Relaxed structures: Fd-3m ZnGa2O4(100) on Pa-3 PtAs2(100)

1 cell of ZnGa2O4(100) on 1 of PtAs2(100), with [011] along [010]; the film is strained by +1.9% and +1.9% in the plane and −2.3% along its normal. The learned potential PET-MAD placed the film on the substrate, for up to three pairs of terminations. DFT then relaxed up to 6 Å on each side of the interface, with the rest of the substrate held and the rest of the film rigid, and the same atoms of each slab alone.

The interface (32 As, 18 Ga, 36 O, 16 Pt and 9 Zn atoms), relaxed in r2SCAN+rVV10:
111
Lattice="5.9958 0 0 0 5.9958 0 0 0 56" pbc="T T F"
As 5.226 0.824 6.933
As 3.763 3.82 6.931
Pt 3.057 0.02 7.713
Pt 5.935 3.022 7.712
As 2.292 2.333 8.169
As 0.704 5.333 8.168
As 5.29 2.29 9.923
As 3.699 5.289 9.928
Pt 2.99 2.991 10.574
Pt 0.005 5.99 10.574
As 2.287 0.707 11.264
As 0.707 3.704 11.262
As 5.299 0.697 12.874
As 3.695 3.695 12.874
Pt 2.998 0 13.571
Pt 0 2.998 13.571
As 2.301 2.301 14.268
As 0.697 5.299 14.268
As 5.299 2.301 15.872
As 3.695 5.299 15.872
Pt 0 0 16.569
Pt 2.998 2.998 16.569
As 2.301 0.697 17.266
As 0.697 3.695 17.266
As 5.299 0.697 18.87
As 3.695 3.695 18.87
Pt 2.998 0 19.567
Pt 0 2.998 19.567
As 2.301 2.301 20.264
As 0.697 5.299 20.264
As 5.299 2.301 21.867
As 3.695 5.299 21.867
Pt 0 0 22.565
Pt 2.998 2.998 22.565
As 2.301 0.697 23.262
As 0.697 3.695 23.262
As 5.316 0.696 24.871
As 3.718 3.698 24.855
Pt 3.005 0.003 25.533
Pt 0.014 2.989 25.58
As 2.304 2.309 26.23
As 0.699 5.287 26.27
As 3.676 5.274 27.786
As 5.308 2.272 27.954
Pt 2.949 2.996 28.466
Pt 5.945 5.9 28.615
As 2.219 0.744 29.076
As 0.69 3.644 29.449
O 3.643 3.633 30.392
Ga 4.503 5.265 30.53
O 3.056 0.517 30.66
Zn 3.465 2.198 31.603
Ga 0.489 3.606 32.408
O 5.071 5.147 32.354
O 5.179 2.069 32.541
O 1.662 5.083 32.537
Ga 0.492 0.538 32.64
O 1.759 2.09 32.589
Zn 3.361 5.136 33.489
O 0.424 0.787 34.539
Ga 4.94 2.138 34.534
O 0.408 3.456 34.451
O 3.433 0.799 34.585
Ga 1.92 2.153 34.552
O 3.436 3.471 34.578
Zn 0.435 5.088 35.554
O 2.092 2.139 36.493
O 4.774 2.129 36.492
Ga 3.434 0.634 36.56
Ga 3.434 3.632 36.56
O 2.093 5.137 36.629
O 4.775 5.127 36.629
Zn 0.434 2.133 37.577
O 3.439 0.475 38.526
O 3.43 3.789 38.526
Ga 1.934 5.132 38.595
Ga 4.932 5.131 38.594
O 0.44 0.475 38.66
O 0.431 3.789 38.662
Zn 3.434 2.132 39.611
Ga 0.436 0.634 40.627
Ga 0.436 3.632 40.627
O 1.776 5.127 40.56
O 5.09 5.137 40.56
O 1.777 2.129 40.696
O 5.091 2.139 40.697
Zn 3.432 5.131 41.644
O 0.432 0.791 42.593
O 0.441 3.473 42.593
O 3.429 0.791 42.729
Ga 1.934 2.133 42.661
Ga 4.932 2.134 42.663
O 3.438 3.473 42.728
Zn 0.435 5.131 43.63
O 2.093 2.131 44.638
O 4.773 2.131 44.638
Ga 3.434 0.635 44.695
Ga 3.433 3.633 44.689
O 2.09 5.131 44.706
O 4.777 5.129 44.707
Zn 0.436 2.073 45.715
Ga 1.887 5.137 46.633
Ga 4.98 5.13 46.634
O 3.434 0.432 46.686
O 3.431 3.868 46.653
O 0.433 0.385 46.804
O 0.439 3.789 46.886
Zn 3.433 2.138 47.823
Ga 0.433 2.55 48.609
O 2.05 2.331 49.029
O 4.804 2.394 49.029

The strained slab of Fd-3m ZnGa2O4(100) alone (18 Ga, 36 O and 9 Zn atoms), relaxed in r2SCAN+rVV10:
63
Lattice="5.9958 0 0 0 5.9958 0 0 0 32" pbc="T T F"
O 4.239 0.788 6.626
O 3.176 3.664 6.692
Ga 3.921 5.154 7.019
Zn 3.478 2.128 7.682
O 5.089 5.068 8.718
O 1.677 5.167 8.805
Ga 0.396 0.59 8.926
O 1.752 2.105 8.885
O 5.17 2.155 8.934
Ga 0.495 3.669 8.957
Zn 3.362 5.11 9.867
O 0.423 0.783 10.865
O 3.439 0.776 10.945
Ga 1.946 2.1 10.875
Ga 4.938 2.135 10.887
O 0.459 3.461 10.879
O 3.434 3.458 10.949
Zn 0.44 5.124 11.934
Ga 3.437 0.619 12.918
O 2.095 2.124 12.852
O 4.777 2.114 12.851
Ga 3.437 3.617 12.919
O 2.096 5.122 12.988
O 4.778 5.112 12.988
Zn 0.437 2.118 13.936
O 3.442 0.46 14.885
O 3.433 3.775 14.885
O 0.443 0.46 15.019
O 0.434 3.774 15.02
Ga 1.937 5.117 14.954
Ga 4.935 5.116 14.953
Zn 3.438 2.117 15.97
O 1.779 5.112 16.918
O 5.093 5.122 16.919
Ga 0.439 0.619 16.986
Ga 0.44 3.617 16.986
O 1.78 2.114 17.055
O 5.094 2.124 17.055
Zn 3.435 5.116 18.003
O 0.435 0.777 18.952
Ga 1.937 2.118 19.02
Ga 4.935 2.119 19.021
O 0.444 3.458 18.952
O 3.432 0.776 19.088
O 3.441 3.458 19.086
Zn 0.438 5.116 19.989
O 2.096 2.116 20.997
O 4.776 2.117 20.997
Ga 3.436 3.618 21.048
Ga 3.437 0.62 21.054
O 2.093 5.116 21.064
O 4.779 5.114 21.066
Zn 0.439 2.058 22.073
O 3.437 0.417 23.045
O 3.434 3.853 23.012
Ga 1.89 5.122 22.992
Ga 4.983 5.115 22.993
O 0.436 0.37 23.163
O 0.442 3.774 23.245
Zn 3.436 2.123 24.182
Ga 0.436 2.535 24.968
O 2.053 2.316 25.387
O 4.807 2.38 25.388

The interface (32 As, 18 Ga, 36 O, 16 Pt and 9 Zn atoms), relaxed in r2SCAN+rVV10:
111
Lattice="5.9958 0 0 0 5.9958 0 0 0 56" pbc="T T F"
As 5.226 0.824 6.918
As 3.763 3.82 6.917
Pt 3.057 0.02 7.698
Pt 5.935 3.022 7.697
As 2.292 2.333 8.155
As 0.704 5.333 8.154
As 5.29 2.29 9.909
As 3.699 5.289 9.913
Pt 2.99 2.991 10.559
Pt 0.005 5.99 10.56
As 2.287 0.707 11.25
As 0.707 3.704 11.248
As 5.299 0.697 12.859
As 3.695 3.695 12.859
Pt 2.998 0 13.556
Pt 0 2.998 13.556
As 2.301 2.301 14.254
As 0.697 5.299 14.254
As 5.299 2.301 15.857
As 3.695 5.299 15.857
Pt 0 0 16.554
Pt 2.998 2.998 16.554
As 2.301 0.697 17.252
As 0.697 3.695 17.252
As 5.299 0.697 18.855
As 3.695 3.695 18.855
Pt 2.998 0 19.552
Pt 0 2.998 19.552
As 2.301 2.301 20.249
As 0.697 5.299 20.249
As 5.299 2.301 21.853
As 3.695 5.299 21.853
Pt 0 0 22.55
Pt 2.998 2.998 22.55
As 2.301 0.697 23.247
As 0.697 3.695 23.247
As 3.702 3.688 24.845
As 5.303 0.696 24.86
Pt 2.995 0.001 25.54
Pt 0.004 2.989 25.558
As 2.302 2.299 26.234
As 0.69 5.278 26.261
As 3.703 5.263 27.788
As 5.336 2.269 27.881
Pt 2.969 2.961 28.447
Pt 0.042 5.896 28.51
As 2.304 0.675 29.24
As 0.676 3.631 29.359
O 3.593 3.603 30.367
O 5.35 0.414 30.509
Ga 3.836 5.366 30.771
Zn 2.915 2.34 31.6
Ga 5.949 0.522 32.348
O 1.155 5.018 32.445
O 1.248 2.052 32.51
Ga 5.894 3.6 32.543
O 4.459 5.031 32.536
O 4.6 2.078 32.575
Zn 2.75 5.01 33.591
O 5.905 0.691 34.418
Ga 1.379 2.004 34.53
Ga 4.417 2 34.523
O 5.903 3.36 34.484
O 2.887 0.689 34.594
O 2.88 3.333 34.595
Zn 5.888 5.044 35.52
O 1.55 2.008 36.487
O 4.232 2.018 36.486
Ga 2.892 0.515 36.554
Ga 2.893 3.513 36.554
O 1.551 5.006 36.623
O 4.233 5.016 36.623
Zn 5.888 2.014 37.571
O 2.888 0.357 38.52
O 2.897 3.672 38.52
Ga 1.393 5.011 38.589
Ga 4.39 5.012 38.588
O 5.885 0.358 38.656
O 5.894 3.672 38.654
Zn 2.893 2.015 39.605
Ga 5.891 0.515 40.621
Ga 5.89 3.513 40.621
O 1.234 5.016 40.554
O 4.548 5.006 40.555
O 1.236 2.018 40.69
O 4.549 2.008 40.691
Zn 2.891 5.012 41.638
O 5.895 0.674 42.587
O 5.886 3.355 42.587
O 2.896 0.674 42.722
Ga 1.392 2.014 42.656
Ga 4.39 2.013 42.657
O 2.887 3.356 42.723
Zn 5.965 5.012 43.663
O 1.56 2.018 44.625
O 4.22 2.033 44.619
O 4.234 4.981 44.633
Ga 2.88 0.5 44.681
Ga 2.865 3.514 44.684
O 1.582 5.002 44.816
Zn 5.9 2.14 45.68
Ga 4.523 4.984 46.504
O 3.026 0.315 46.624
O 5.833 0.419 46.688
O 2.99 3.659 46.739
O 5.932 3.766 46.773
Ga 1.446 5.001 46.922
Zn 3.451 1.978 47.62
Ga 5.943 0.687 48.611
O 1.332 5.622 48.716
O 4.567 1.627 49.068

The strained slab of Fd-3m ZnGa2O4(100) alone (18 Ga, 36 O and 9 Zn atoms), relaxed in r2SCAN+rVV10:
63
Lattice="5.9958 0 0 0 5.9958 0 0 0 32" pbc="T T F"
O 3.258 3.693 6.544
O 5.317 0.415 6.888
Ga 4.232 5.046 6.983
Zn 2.918 2.579 7.995
Ga 5.906 0.545 8.684
O 1.134 5.022 8.838
O 1.242 2.087 8.874
O 4.484 4.928 8.909
O 4.582 2.123 8.978
Ga 5.91 3.618 9.105
Zn 2.768 4.996 9.919
O 5.894 0.679 10.785
Ga 1.388 1.964 10.923
Ga 4.4 1.975 10.92
O 2.885 0.655 10.978
O 2.871 3.317 10.987
O 5.913 3.329 10.971
Zn 5.888 5.059 11.939
Ga 2.89 0.49 12.95
O 1.548 1.983 12.883
O 4.229 1.992 12.882
Ga 2.89 3.488 12.95
O 1.549 4.98 13.019
O 4.231 4.991 13.019
Zn 5.886 1.989 13.967
O 2.886 0.332 14.916
O 2.895 3.646 14.916
Ga 1.39 4.986 14.985
Ga 4.388 4.987 14.984
O 5.883 0.333 15.051
O 5.892 3.647 15.05
Zn 2.89 1.99 16
O 1.232 4.99 16.949
Ga 5.888 0.49 17.017
Ga 5.888 3.488 17.017
O 4.546 4.981 16.95
O 1.233 1.993 17.086
O 4.547 1.982 17.086
Zn 2.888 4.987 18.034
O 5.893 0.649 18.983
O 5.884 3.33 18.983
O 2.894 0.649 19.117
Ga 1.39 1.989 19.051
Ga 4.388 1.988 19.052
O 2.885 3.331 19.119
Zn 5.963 4.987 20.058
O 1.557 1.993 21.02
O 4.217 2.007 21.015
O 4.232 4.955 21.029
Ga 2.877 0.475 21.077
Ga 2.863 3.489 21.08
O 1.579 4.977 21.212
Zn 5.897 2.114 22.076
Ga 4.52 4.959 22.899
O 3.024 0.29 23.02
O 5.831 0.394 23.083
O 2.987 3.634 23.134
O 5.93 3.74 23.169
Ga 1.443 4.976 23.317
Zn 3.449 1.952 24.016
Ga 5.94 0.661 25.006
O 1.33 5.596 25.112
O 4.565 1.601 25.464
